Relaxed structures from a DFT study of Pt on Ga's site in GaAlAs2 (P-4m2)

They can include metastable forms and reference structures, such as a clean host or a free molecule. Learned potentials proposed many of the starting structures, and made any amorphous part.

A periodic cell (Al24As48Ga23Pt, charge -2, atomic moments summing to 0.6 μB), relaxed in r2SCAN:
96
Lattice="8.0284 0 -11.3381 4.0142 12.0426 -5.6691 8.0284 4.0142 11.3381" pbc="T T T"
Al 10.093 10.054 -14.222
As 10.045 8.034 -12.789
As 10.035 12.046 -12.776
As 14.044 12.037 -12.786
Ga 8.055 8.023 -11.353
Ga 12.044 8.025 -11.358
Ga 12.041 12.039 -11.361
Ga 8.018 3.948 -11.271
Ga 8.046 12.042 -11.34
As 8.006 1.969 -9.86
As 8.026 6.024 -9.925
As 12.039 6.017 -9.926
As 8.048 10.021 -9.946
As 12.052 10.032 -9.927
As 16.049 14.035 -9.936
Al 6.036 2.035 -8.497
Al 10 2.02 -8.516
Al 6.029 6.03 -8.495
Al 10.028 6.023 -8.509
Al 10.041 10.047 -8.519
Al 14.061 10.037 -8.51
Al 6.055 10.055 -8.511
As 5.998 4.032 -7.072
As 10.048 4.025 -7.084
As 6.014 8.039 -7.102
As 10.025 8.04 -7.106
As 14.054 8.031 -7.088
As 6.024 11.976 -7.071
As 10.08 12.043 -7.091
As 14.083 12.045 -7.094
Ga 8.025 4.018 -5.682
Ga 12.038 4.027 -5.658
Ga 8.013 8.043 -5.677
Ga 12.028 8.035 -5.683
Ga 8.023 12.026 -5.723
Ga 12.075 12.048 -5.675
Ga 16.094 12.056 -5.667
Ga 4.012 4.025 -5.643
Ga 4.031 8.095 -5.628
As 8.022 2.003 -4.261
As 8.018 6.027 -4.255
As 12.031 6.045 -4.254
As 4.054 10.13 -4.291
As 16.076 14.071 -4.259
As 4.003 2.004 -4.242
As 4.003 6.037 -4.242
As 8.038 10.043 -4.248
As 12.056 10.039 -4.248
As 16.064 10.036 -4.245
As 12.046 14.051 -4.239
Al 6.003 10.027 -2.863
Al 2.005 1.93 -2.79
Al 6.018 1.999 -2.841
Al 10.031 2.011 -2.848
Al 2.01 5.997 -2.818
Al 6.011 6.019 -2.835
Al 10.022 6.021 -2.839
Al 14.022 5.983 -2.816
Al 10.039 10.031 -2.842
Al 14.059 10.02 -2.822
Al 14.073 14.053 -2.843
As 1.974 3.981 -1.415
As 5.991 4.009 -1.423
As 9.992 4.014 -1.428
As 14.027 4.011 -1.433
As 6.037 8.026 -1.42
As 10.044 8.028 -1.416
As 14.065 8.011 -1.413
As 10.041 12.037 -1.423
As 14.057 12.044 -1.427
Ga 12.05 4.024 -0.061
Pt 16.043 4.079 -0.054
Ga 3.981 3.989 0
Ga 8 4.008 -0.009
Ga 8.034 8.017 0.008
Ga 12.058 8.015 0.006
Ga 8.009 12.042 -0.024
Ga 12.05 12.055 0.009
As 4.001 1.98 1.417
As 8.029 6.009 1.432
As 12.051 6.007 1.421
As 8.043 10.037 1.418
As 12.047 10.035 1.422
As 12.046 14.052 1.436
Al 6.005 2.003 2.826
Al 6.014 6.019 2.837
Al 10.051 6.019 2.833
Al 10.045 10.049 2.849
Al 10.016 14.093 2.841
As 10.065 12.063 4.246
As 6.023 4.011 4.25
As 10.042 4.014 4.25
As 10.036 8.028 4.253
Ga 8.033 4.012 5.681
Ga 8.035 8.011 5.689
As 8.023 6.009 7.116

A periodic cell (Al24As48Ga23Pt, atomic moments summing to 0.6 μB), relaxed in r2SCAN:
96
Lattice="8.0284 0 -11.3381 4.0142 12.0426 -5.6691 8.0284 4.0142 11.3381" pbc="T T T"
Al 10.065 10.073 -14.179
As 10.056 8.028 -12.789
As 10.029 12.049 -12.728
As 14.059 12.042 -12.726
Ga 12.04 8.024 -11.337
Ga 12.045 12.043 -11.317
As 8.066 9.991 -9.964
As 8.022 5.995 -9.924
As 12.029 6.006 -9.926
As 12.049 10.027 -9.911
As 16.081 14.066 -9.897
As 7.893 1.972 -9.813
Al 9.989 1.978 -8.5
Al 10.027 6.008 -8.507
Al 10.037 10.026 -8.508
Al 14.056 10.038 -8.502
Al 14.068 14.054 -8.49
As 5.986 11.912 -7.203
As 10.018 3.999 -7.093
As 6.029 8.019 -7.099
As 10.028 8.018 -7.098
As 14.044 8.025 -7.1
As 10.007 12.033 -7.095
As 14.055 12.043 -7.084
As 5.993 4.052 -7.034
Ga 12.035 4.011 -5.676
Ga 8.028 8.017 -5.669
Ga 12.036 8.027 -5.682
Ga 4.042 8.1 -5.654
Ga 7.958 12.003 -5.698
Ga 12.029 12.042 -5.679
Ga 16.076 12.055 -5.669
Ga 8.023 4.012 -5.65
As 12.035 6.021 -4.261
As 12.043 10.031 -4.259
As 16.059 10.036 -4.256
As 12.036 14.045 -4.253
As 16.086 14.07 -4.258
As 4.001 2.008 -4.237
As 8.036 2.006 -4.228
As 8.031 6.018 -4.234
As 4.007 6.062 -4.226
As 8.027 10.021 -4.249
As 4.07 10.143 -4.244
Al 14.054 6.046 -2.865
Al 14.062 14.059 -2.855
Al 6.014 2.003 -2.83
Al 6.022 6.02 -2.823
Al 10.042 6.021 -2.828
Al 6.048 10.041 -2.802
Al 10.036 10.03 -2.847
Al 14.051 10.038 -2.847
Al 18.055 10.014 -2.825
As 1.98 3.972 -1.415
As 6.023 4.008 -1.414
As 10.073 4.019 -1.411
As 14.158 4.075 -1.417
As 6.027 8.023 -1.407
As 10.035 8.031 -1.423
As 14.04 8.032 -1.431
As 10.03 12.037 -1.436
As 14.056 12.048 -1.446
Pt 0.108 0.104 -0.001
Ga 3.997 3.992 -0.005
Ga 8.045 4.013 0.001
Ga 12.12 4.045 -0.004
Ga 8.038 8.032 0.011
Ga 12.037 8.034 -0.001
Ga 16.023 7.963 0.023
Ga 12.043 12.036 -0.03
Ga 16.074 12.007 -0.041
Ga 8.048 12.053 0.021
Ga 16.045 16.048 0.009
As 3.964 1.974 1.403
As 8.021 6.02 1.423
As 12.033 6.036 1.432
As 8.042 10.04 1.434
As 12.043 10.042 1.414
As 12.052 14.037 1.383
Al 14.087 13.966 2.739
Al 5.991 1.995 2.81
Al 6.007 6.016 2.826
Al 10.025 6.029 2.834
Al 14.043 10.028 2.836
Al 10.05 10.059 2.846
Al 10.088 14.087 2.844
Al 13.969 6.061 2.933
As 6.006 4.002 4.228
As 10.037 4.016 4.237
As 10.036 8.041 4.245
As 10.062 12.077 4.256
Ga 8.021 4.01 5.642
Ga 8.024 8.036 5.654
Ga 12.015 8.058 5.703
As 8.022 6.02 7.057
Al 10.003 5.978 8.497

A periodic cell (Al24As48Ga23Pt, charge +2, atomic moments summing to 0.6 μB), relaxed in r2SCAN:
96
Lattice="8.0284 0 -11.3381 4.0142 12.0426 -5.6691 8.0284 4.0142 11.3381" pbc="T T T"
As 10.041 8.03 -12.768
As 10.037 12.047 -12.738
As 14.047 12.051 -12.734
Ga 12.036 8.036 -11.338
Ga 12.043 12.043 -11.314
As 7.999 1.983 -9.889
As 8.03 6.007 -9.915
As 12.042 6.026 -9.924
As 8.034 10.027 -9.919
As 12.037 10.033 -9.914
As 16.059 14.055 -9.912
Al 10.057 1.998 -8.482
Al 10.043 6.021 -8.508
Al 10.036 10.026 -8.498
Al 14.043 10.031 -8.506
Al 14.056 14.045 -8.496
As 6.02 4.025 -7.074
As 10.024 4.019 -7.09
As 6.032 8.015 -7.096
As 10.042 8.02 -7.085
As 14.044 8.024 -7.1
As 5.979 12.014 -7.119
As 10.006 12.042 -7.099
As 14.034 12.037 -7.095
Ga 8.027 4.01 -5.659
Ga 12.048 4.003 -5.678
Ga 8.039 8.014 -5.673
Ga 12.056 8.022 -5.667
Ga 12.026 12.04 -5.671
Ga 16.039 12.029 -5.677
Ga 8.018 12.041 -5.638
As 8.026 10.023 -4.257
As 12.035 10.03 -4.257
As 16.053 10.027 -4.254
As 4.006 10.078 -4.266
As 12.035 14.046 -4.259
As 16.052 14.039 -4.258
As 4.013 2.004 -4.245
As 8.032 2.01 -4.238
As 4.018 6.04 -4.247
As 8.035 6.017 -4.246
As 12.046 5.999 -4.245
Al 14.081 6.052 -2.859
Al 14.044 10.036 -2.852
Al 6.02 2.013 -2.832
Al 6.03 6.025 -2.839
Al 10.043 6.021 -2.833
Al 10.038 10.033 -2.839
Al 18.056 10.042 -2.848
Al 6.053 10.067 -2.82
Al 14.038 14.047 -2.844
Al 18.026 14.076 -2.82
As 2.014 4.015 -1.421
As 6.036 4.019 -1.424
As 10.062 4.014 -1.426
As 14.105 4.002 -1.418
As 6.001 8.035 -1.434
As 10.028 8.029 -1.432
As 14.041 8.029 -1.423
As 10.028 12.042 -1.437
As 14.047 12.037 -1.436
Pt 0.019 0.025 0
Ga 4.03 4.028 -0.004
Ga 8.046 4.015 0.006
Ga 12.056 4.016 0.031
Ga 8.025 8.037 -0.017
Ga 12.027 8.036 -0.009
Ga 16.053 8.028 -0.027
Ga 8.05 12.035 0.011
Ga 12.037 12.029 -0.028
Ga 16.043 12.037 -0.017
As 4.004 2.017 1.411
As 8.021 6.028 1.405
As 12.04 6.031 1.414
As 8.019 10.03 1.417
As 12.037 10.037 1.409
As 12.043 14.042 1.385
Al 6.019 2.008 2.827
Al 6.019 6.024 2.824
Al 10.023 6.022 2.822
Al 10.03 10.022 2.818
Al 14.038 10.023 2.82
Al 10.065 14.008 2.809
Al 14.033 13.999 2.793
Al 14.001 6.022 2.874
As 6.013 4.015 4.231
As 10.035 4.013 4.231
As 10.028 8.024 4.239
As 10.023 12.029 4.242
Ga 8.023 4.01 5.639
Ga 8.018 8.037 5.649
Ga 12.041 12.045 5.629
Ga 12.024 4.009 5.67
Ga 12.018 8.038 5.664
As 8.03 6.016 7.058
Al 10.01 6.052 8.478

A periodic cell (Al12As24Ga11Pt, charge +2, net moment 1 μB), relaxed in HSE06:
48
Lattice="-4.0142 -8.0284 -5.6691 4.0142 -8.0284 5.6691 -8.0284 4.0142 5.6691" pbc="T T T"
Al -6.054 -6.05 -2.815
As -2.017 -12.055 -1.407
As -6.012 -8.034 -1.404
As -2.007 -8.033 -1.383
As -6.056 -4.021 -1.424
As -2.042 -4.004 -1.423
Ga -4.025 -12.029 0.007
Ga -4.019 -8.025 0.03
Ga -8.068 -4.025 0.042
Ga -4.043 -4.023 0.012
Pt -0.045 -0.004 0.034
As 0.03 -14.078 1.447
As 0.003 -10.056 1.432
As -4.029 -10.049 1.446
As -8.025 -6.034 1.427
As -4.01 -6.019 1.428
As 0.004 -6.007 1.424
As -8.023 -1.996 1.41
As -4.007 -2.007 1.416
As 0.044 -1.988 1.442
Al -6.072 -10 2.807
Al -2.011 -10.048 2.835
Al -6.013 -6.013 2.828
Al -2.002 -6.013 2.829
Al -6.019 -2.015 2.817
Al -2.026 -1.984 2.841
Al -9.985 -6.008 2.875
Al -9.984 -2.032 2.865
As -5.998 -8.029 4.232
As -1.958 -8.032 4.224
As 2.075 -8.016 4.202
As -6.025 -4.012 4.228
As -1.988 -4.008 4.225
As -6.026 -0.006 4.229
As -6.127 -12.039 4.275
Ga -8.006 -8.039 5.613
Ga -3.975 -8.04 5.636
Ga -4.012 -4.008 5.624
Ga -8.035 0.004 5.61
Ga 0.025 -8.026 5.703
Ga -8.007 -4.014 5.659
Ga -4.023 0.014 5.653
As -4.015 -6.021 7.035
As -4.019 -2.009 7.04
As -0.015 -5.997 7.104
Al -5.99 -6.064 8.455
Al -2.063 -6.058 8.477
Al -5.993 -1.953 8.454

A periodic cell (Al12As24Ga11Pt, charge +1, net moment 2 μB), relaxed in HSE06:
48
Lattice="-4.0142 -8.0284 -5.6691 4.0142 -8.0284 5.6691 -8.0284 4.0142 5.6691" pbc="T T T"
Al -6.063 -6.038 -2.817
As -2.023 -12.051 -1.429
As -6.026 -8.03 -1.407
As -2.004 -8.028 -1.403
As -6.018 -4.011 -1.43
As -2.023 -4.006 -1.437
Ga -4.016 -8.024 0.01
Ga -8.023 -4.021 0.005
Ga -4.02 -4.019 0.003
As 0.011 -10.06 1.427
As -4.019 -10.038 1.423
As -8.022 -6.023 1.421
As -4.013 -6.021 1.423
As 0.006 -5.998 1.421
As -8.025 -2.004 1.41
As -4.019 -2.007 1.412
As 0.007 -1.956 1.446
As -0.016 -14.104 1.453
Al -6.033 -10.034 2.821
Al -2.009 -10.04 2.827
Al -10.002 -6.004 2.847
Al -6.017 -6.022 2.832
Al -2.007 -6.016 2.828
Al -10.008 -2.029 2.837
Al -6.024 -2.011 2.824
Al -2.034 -1.987 2.841
As -6.011 -8.039 4.236
As -2 -8.03 4.228
As -6.024 -4.014 4.234
As -2.004 -4.011 4.231
As -6.015 0.001 4.234
As -6.032 -12.05 4.259
As 2.02 -8.02 4.267
Ga -8.025 -8.064 5.623
Ga -4.015 -4.013 5.648
Ga -8.026 0.032 5.621
Pt -8.024 -12.04 5.669
Ga -4.003 -8.033 5.655
Ga -0.009 -8.029 5.675
Ga -8.014 -4.014 5.662
Ga -0.01 -4.005 5.668
Ga -4.021 0 5.676
As -4.01 -6.021 7.067
As -0.013 -6.012 7.084
As -4.012 -2.019 7.075
Al -5.994 -6.027 8.486
Al -2.024 -6.034 8.486
Al -6.002 -1.993 8.484

A periodic cell (Al12As24Ga11Pt, net moment 1 μB), relaxed in HSE06:
48
Lattice="-4.0142 -8.0284 -5.6691 4.0142 -8.0284 5.6691 -8.0284 4.0142 5.6691" pbc="T T T"
Al -6.032 -6.03 -2.809
As -1.999 -12.084 -1.421
As -6.027 -8.022 -1.397
As -1.988 -8.023 -1.382
As -6.044 -4.006 -1.416
As -2.012 -3.971 -1.416
Ga -4.013 -8.023 0.018
Ga -8.094 -4.016 -0.017
Ga -4.026 -4.002 0.006
As 0.004 -10.101 1.39
As -4.017 -10.044 1.42
As -8.03 -6.016 1.423
As -4.014 -6.013 1.427
As -0.016 -5.958 1.381
As -8.028 -2.006 1.41
As -3.997 -1.989 1.416
As 0.035 -14.178 1.521
As 0.066 -1.882 1.522
Al -6.038 -10.066 2.817
Al -2 -10.048 2.821
Al -6.026 -6.029 2.833
Al -2.002 -6.018 2.828
Al -6.018 -1.996 2.819
Al -9.977 -6.02 2.903
Al -9.987 -2.005 2.888
Al -2 -1.981 2.852
As 2.011 -8.013 4.136
As -6.027 -8.059 4.228
As -1.989 -8.038 4.226
As -6.027 -4.011 4.228
As -1.997 -4.015 4.235
As -6.028 0.018 4.233
As -6.11 -12.059 4.252
Ga -4.006 -8.042 5.638
Ga 0.051 -8.029 5.628
Ga -4.015 -4.02 5.644
Ga -8.02 -8.162 5.663
Pt 3.904 -8.033 5.66
Ga -8.011 -4.013 5.683
Ga 0.008 -4.022 5.669
Ga -4.029 0.008 5.673
Ga -8.024 0.131 5.664
As -4.006 -6.035 7.054
As 0.012 -6.032 7.08
As -4.018 -2.015 7.061
Al -6.015 -6.027 8.45
Al -6.035 -1.991 8.438
Al -2.009 -6.015 8.475

A periodic cell (Al12As24Ga11Pt, charge -1, net moment 2 μB), relaxed in HSE06:
48
Lattice="-4.0142 -8.0284 -5.6691 4.0142 -8.0284 5.6691 -8.0284 4.0142 5.6691" pbc="T T T"
Al -1.989 -10.058 -2.792
Al -5.984 -6.016 -2.841
Al -1.987 -5.994 -2.792
As -1.991 -12.083 -1.415
As -6.018 -8.023 -1.425
As -1.993 -8.026 -1.415
As -6.042 -4.011 -1.416
As -1.992 -3.974 -1.406
Ga 0.002 -12.136 0.026
Ga -4.008 -8.024 0.001
Ga 0.002 -8.027 0.008
Ga -8.094 -4.008 -0.021
Ga -4.016 -3.997 -0.004
Ga 0.004 -3.924 0.032
As -0.009 -10.073 1.384
As -4.018 -10.04 1.416
As -8.035 -6.016 1.42
As -4.014 -6.011 1.421
As -0.016 -5.989 1.387
As -8.032 -2.005 1.42
As -3.99 -1.991 1.418
As 0.06 -14.114 1.474
As 0.058 -1.947 1.48
Al -6.033 -10.065 2.834
Al -2.001 -10.045 2.825
Al -6.028 -6.029 2.83
Al -2.001 -6.026 2.833
Al -6.013 -1.99 2.819
Al -1.968 -2.004 2.832
As 2.011 -8.028 4.134
As -6.034 -8.047 4.233
As -2.001 -8.039 4.238
As -6.027 -4.009 4.228
As -2.008 -4.019 4.244
As -6.031 0.015 4.238
As -6.109 -12.044 4.264
Ga 0.06 -8.029 5.621
Ga -4.016 -8.036 5.651
Pt 3.909 -8.033 5.661
Ga -4.02 -4.023 5.663
Ga 0.01 -4.03 5.669
Ga -4.017 0.007 5.661
As -4.014 -6.034 7.078
As 0.018 -6.037 7.088
As -4.019 -2.007 7.071
Al -6.041 -6.022 8.467
Al -2.003 -5.999 8.5
Al -6.043 -2.011 8.464

A periodic cell (Al12As24Ga11Pt, charge -2, net moment 1 μB), relaxed in HSE06:
48
Lattice="-4.0142 -8.0284 -5.6691 4.0142 -8.0284 5.6691 -8.0284 4.0142 5.6691" pbc="T T T"
Al -2.027 -10.053 -2.819
Al -5.988 -6.001 -2.843
Al -2.029 -5.989 -2.821
As -1.999 -12.076 -1.424
As -6.026 -8.013 -1.42
As -1.991 -8.018 -1.434
As -5.987 -3.995 -1.412
As -1.966 -3.974 -1.414
Ga -8.027 -8.027 0.02
Ga -4 -8.009 -0.014
Ga -0.01 -8.022 0.016
Ga -8.026 -3.996 -0.034
Ga -3.979 -3.983 -0.004
Ga -0.028 -12.153 0.057
Ga 0.009 -3.9 0.06
As -0.002 -10.066 1.395
As -4.008 -10.016 1.4
As -8.036 -6.005 1.43
As -4.021 -6.002 1.424
As -0.012 -5.984 1.399
As -8.038 -2.001 1.434
As -4.004 -1.99 1.435
As 0.012 -14.164 1.456
As 0.016 -1.894 1.464
Al -2 -10.031 2.827
Al 1.981 -9.989 2.846
Al 1.975 -6.069 2.845
Al -6.036 -6.031 2.849
Al -2.01 -6.021 2.838
Al -6.022 -1.979 2.84
Al -1.972 -2.001 2.838
Al -5.995 -10.077 2.85
As -5.984 -12.035 4.249
As -2.052 -8.03 4.247
As 1.988 -8.03 4.238
As -6.027 -4.005 4.247
As -6.059 -8.047 4.255
As -2.025 -4.018 4.258
As -6.024 0.029 4.258
Ga 0.013 -8.036 5.612
Ga -4.05 -8.021 5.679
Ga -4.022 -4.023 5.697
Ga 0.008 -4.026 5.671
As -4.012 -6.025 7.124
As 0.019 -6.047 7.073
As -4.016 -2.01 7.115
Al -1.964 -5.97 8.517
Pt -4.012 -4.017 11.262

A periodic cell (Al12As24Ga11Pt, charge -3), relaxed in HSE06:
48
Lattice="-4.0142 -8.0284 -5.6691 4.0142 -8.0284 5.6691 -8.0284 4.0142 5.6691" pbc="T T T"
Al -2.067 -10.094 -2.859
Al -5.952 -6.002 -2.887
Al -2.061 -5.983 -2.847
As -6.016 -8.03 -1.464
As -2.001 -8.038 -1.481
As -1.995 -12.097 -1.431
As -5.994 -4.01 -1.423
As -1.953 -3.995 -1.414
Ga -8.043 -4.004 -0.055
Ga -3.998 -8.034 -0.042
Ga -0.027 -8.04 -0.014
Ga -3.976 -3.993 -0.025
Ga -0.039 -12.125 0.074
Ga 0.009 -3.972 0.077
As 0.024 -14.124 1.4
As -4.016 -10.035 1.387
As -0.014 -10.047 1.384
As -8.045 -6.021 1.413
As -4.021 -6.022 1.401
As -0.01 -6.043 1.402
As -8.046 -2.016 1.43
As -3.996 -2.004 1.42
As 0.012 -1.971 1.399
Al -2.008 -10.043 2.817
Al -6.038 -6.049 2.828
Al -2.013 -6.049 2.829
Al -6.017 -1.993 2.822
Al -1.939 -2.038 2.799
Al -6 -10.093 2.859
Al 1.967 -10.003 2.852
Al 1.976 -6.115 2.864
As -6.011 -12.048 4.248
As -6.071 -8.05 4.25
As 2.05 -8.068 4.249
As -2.056 -8.049 4.247
As -6.027 -4.022 4.231
As -2.034 -4.04 4.246
As -6.024 0.004 4.251
Ga 0.048 -8.05 5.579
Ga -4.059 -8.035 5.672
Ga 0.007 -4.052 5.656
Ga -4.025 -4.045 5.697
Ga -3.999 -0.016 5.663
As 0.022 -6.068 7.064
As -4.019 -6.046 7.127
As -4.019 -2.023 7.11
Al -1.962 -5.978 8.525
Pt -3.985 -4.031 11.28

A periodic cell (Al12As24Ga11Pt, charge +3), relaxed in HSE06:
48
Lattice="-4.0142 -8.0284 -5.6691 4.0142 -8.0284 5.6691 -8.0284 4.0142 5.6691" pbc="T T T"
Pt -4.003 -8.031 -5.591
Al -6.079 -6.05 -2.827
As -2.053 -4.037 -1.451
As -2.035 -12.024 -1.416
As -6.003 -8.039 -1.423
As -2.021 -8.042 -1.409
As -6.048 -4.022 -1.438
Ga -4.041 -12.01 0.001
Ga -4.019 -8.029 0.016
Ga -4.043 -4.041 -0.003
Ga -8.024 -4.03 0.057
As -0.029 -14.013 1.371
As -4.028 -10.042 1.447
As -8.015 -6.047 1.417
As -4.002 -6.026 1.416
As -0.01 -2.065 1.356
As -8.022 -1.992 1.405
As -4.022 -2.028 1.405
As 0.011 -10.012 1.464
As 0.02 -6.04 1.453
Al -6.063 -9.982 2.814
Al -2.018 -10.039 2.838
Al -10.008 -5.996 2.81
Al -5.999 -6.013 2.817
Al -2.005 -6.012 2.827
Al -10.009 -2.059 2.806
Al -6.021 -2.034 2.813
Al -2.048 -1.988 2.821
As -5.987 -8.014 4.24
As -1.959 -8.025 4.228
As -6.02 -4.02 4.226
As -1.991 -4.003 4.215
As -6.006 -0.023 4.223
As -6.105 -12.038 4.292
As 2.093 -8.018 4.319
Ga -3.972 -8.028 5.649
Ga -8.011 -7.94 5.577
Ga -8.01 -4.013 5.633
Ga -4.01 -4.002 5.62
Ga -8.033 -0.096 5.557
Ga -4.006 -0.001 5.645
Ga -0.018 -8.022 5.75
As -4.011 -6.005 7.042
As -0.035 -5.973 7.107
As -4.005 -2.015 7.051
Al -5.963 -6.066 8.479
Al -2.071 -6.069 8.487
Al -5.961 -1.946 8.48

A periodic cell (Al12As24Ga11Pt, charge +1), relaxed in HSE06:
48
Lattice="-4.0142 -8.0284 -5.6691 4.0142 -8.0284 5.6691 -8.0284 4.0142 5.6691" pbc="T T T"
Al -1.956 -10.028 -2.75
Al -6.041 -6.034 -2.785
As -1.994 -12.08 -1.407
As -6.023 -8.024 -1.385
As -1.99 -8.023 -1.366
As -6.095 -4.007 -1.399
As -2.038 -3.976 -1.397
Ga -4.004 -12.051 0.006
Ga -4.014 -8.019 0.031
Ga -8.161 -4.015 0.014
Ga -4.058 -4.003 0.022
Ga -0.008 -3.908 -0.01
Pt -0.071 0.005 0.023
As 0.004 -10.097 1.399
As -4.012 -10.049 1.427
As -8.049 -6.017 1.427
As -4.016 -6.012 1.436
As -0.006 -5.972 1.401
As -8.04 -1.999 1.408
As -3.999 -1.991 1.43
As 0.044 -14.137 1.537
As 0.045 -1.915 1.53
Al -1.997 -10.057 2.828
Al -6.062 -10.015 2.77
Al -6.032 -6.02 2.828
Al -1.997 -6.018 2.831
Al -6.029 -1.997 2.816
Al -9.976 -2.004 2.912
Al -2.018 -1.987 2.877
As 2.124 -8.03 4.103
As -6.194 -12.043 4.189
As -6.006 -8.052 4.218
As -1.924 -8.044 4.222
As -6.03 -4.008 4.223
As -1.989 -4.022 4.24
As -6.046 0.017 4.228
Ga -3.968 -8.056 5.612
Ga -4.018 -4.02 5.625
Ga -7.997 -8.142 5.651
Ga 0.116 -8.034 5.66
Ga -8.003 -4.013 5.681
Ga -4.041 0.028 5.653
As -4.012 -6.046 7.015
As -4.025 -2.002 7.02
As 0.018 -6.026 7.092
Al -5.997 -6.075 8.424
Al -2.04 -6.052 8.44
Al -6.004 -1.961 8.427

A periodic cell (Al12As24Ga11Pt, charge -1), relaxed in HSE06:
48
Lattice="-4.0142 -8.0284 -5.6691 4.0142 -8.0284 5.6691 -8.0284 4.0142 5.6691" pbc="T T T"
Al -6.079 -5.971 -2.772
Al -2.042 -6.011 -2.818
As -2.005 -12.066 -1.409
As -6.029 -8.002 -1.399
As -1.991 -8.008 -1.393
As -6.019 -3.956 -1.385
As -1.99 -3.96 -1.433
Ga -0.027 -12.175 0.049
Ga -4.017 -12.029 0.002
Ga -8.033 -8.032 0.02
Ga -4.011 -8.011 0.016
Ga 0.007 -8.015 0.022
Ga -8.065 -4.02 -0.018
Ga -3.99 -3.975 0.005
As 0.019 -10.072 1.415
As -4.031 -10.023 1.433
As -8.013 -6.019 1.435
As -4.017 -5.996 1.43
As -0.028 -5.94 1.369
As -8.057 -2.012 1.427
As -3.99 -1.968 1.421
As -0.093 -14.182 1.532
As 0.122 -1.852 1.491
Al -2.001 -10.015 2.827
Al -2.006 -5.997 2.832
Al 1.959 -6 2.79
Al -6.023 -1.999 2.821
Al -1.952 -1.945 2.817
Al -6.037 -10.115 2.866
Al -9.971 -6.022 2.905
Al -6.023 -6.047 2.856
As -6.029 -12.14 4.239
As -2.028 -8.01 4.24
As 2.019 -7.942 4.207
As -6.026 -4.014 4.239
As -2.007 -3.979 4.227
As -6.014 0.009 4.238
As -6.057 -8.078 4.256
Ga 0.039 -8.012 5.601
Ga -4.038 -8.035 5.666
Ga -4.012 -4.01 5.664
Ga -8.01 0.153 5.674
As 0.018 -6.031 7.05
As -4.007 -6.023 7.083
As -4.023 -2.013 7.098
Al -1.965 -6.03 8.458
Al -6.005 -5.948 8.509
Pt -4.024 -3.99 11.309

A periodic cell (Al12As24Ga11Pt, net moment 3 μB), relaxed in HSE06:
48
Lattice="-4.0142 -8.0284 -5.6691 4.0142 -8.0284 5.6691 -8.0284 4.0142 5.6691" pbc="T T T"
Pt -4.006 -8.027 -5.644
Al -6.028 -6.018 -2.839
As -2.01 -12.045 -1.422
As -6.02 -8.028 -1.433
As -2.009 -8.029 -1.433
As -6.02 -4.008 -1.426
As -2.006 -4.014 -1.425
Ga -4.012 -8.027 -0.007
Ga -8.03 -4.016 0.001
Ga -4.013 -4.011 -0.003
As -0.002 -14.028 1.424
As -4.015 -10.035 1.415
As 0.003 -10.028 1.427
As -8.025 -6.026 1.415
As -4.012 -6.021 1.413
As 0.003 -6.034 1.425
As -8.027 -2.006 1.417
As -4.016 -2.005 1.415
As -0.001 -2.032 1.421
Al -6.025 -10.031 2.831
Al -2.009 -10.034 2.831
Al -10.032 -6.024 2.826
Al -6.018 -6.02 2.826
Al -2.008 -6.022 2.83
Al -10.032 -2.006 2.826
Al -6.02 -2.009 2.826
Al -2.011 -2.009 2.829
As -6.029 -12.041 4.248
As -6.022 -8.025 4.238
As -2.011 -8.029 4.238
As -6.021 -4.014 4.236
As -2.01 -4.018 4.24
As -6.022 -0.005 4.237
As 2.025 -8.032 4.256
Ga -8.027 -8.018 5.659
Ga -4.016 -8.03 5.664
Ga 0.004 -8.03 5.665
Ga -8.028 -4.016 5.655
Ga -4.015 -4.014 5.666
Ga -0.003 -4.015 5.666
Ga -8.024 -0.015 5.66
Ga -4.014 -0.002 5.66
As -4.016 -6.022 7.081
As -0.006 -6.019 7.087
As -4.015 -2.008 7.084
Al -6.011 -6.027 8.503
Al -2.016 -6.024 8.502
Al -6.011 -2.005 8.505

A periodic cell (Al12As24Ga11Pt, charge +2, net moment 1 μB), relaxed in DD-RSH-CAM:
48
Lattice="-4.0142 -8.0284 -5.6691 4.0142 -8.0284 5.6691 -8.0284 4.0142 5.6691" pbc="T T T"
Al -6.054 -6.051 -2.818
As -2.015 -12.053 -1.411
As -6.01 -8.033 -1.409
As -2.009 -8.033 -1.388
As -6.064 -4.022 -1.43
As -2.043 -4.006 -1.429
Ga -4.026 -12.027 0.005
Ga -4.019 -8.029 0.032
Ga -8.079 -4.027 0.042
Ga -4.047 -4.021 0.008
Pt -0.043 -0.003 0.034
As 0.005 -10.057 1.436
As -8.025 -6.036 1.435
As -4.009 -6.017 1.431
As 0.005 -6.006 1.433
As -8.023 -1.993 1.412
As -4.007 -2.008 1.422
As 0.043 -1.98 1.443
As 0.029 -14.088 1.452
As -4.031 -10.052 1.457
Al -6.076 -10.003 2.811
Al -2.008 -10.048 2.836
Al -6.011 -6.013 2.828
Al -2.003 -6.014 2.829
Al -6.02 -2.016 2.816
Al -2.022 -1.982 2.837
Al -9.99 -6.007 2.873
Al -9.985 -2.033 2.862
As -5.998 -8.028 4.227
As -1.948 -8.032 4.221
As 2.088 -8.016 4.198
As -6.024 -4.011 4.223
As -1.988 -4.006 4.217
As -6.028 -0.006 4.223
As -6.138 -12.039 4.273
Ga -8.005 -8.047 5.617
Ga -3.972 -8.038 5.633
Ga -4.011 -4.01 5.624
Ga -8.036 0.008 5.612
Ga 0.039 -8.025 5.702
Ga -8.008 -4.012 5.659
Ga -4.024 0.016 5.651
As -4.015 -6.023 7.042
As -4.02 -2.007 7.043
As -0.018 -5.995 7.109
Al -5.99 -6.062 8.459
Al -2.064 -6.055 8.481
Al -5.991 -1.954 8.457
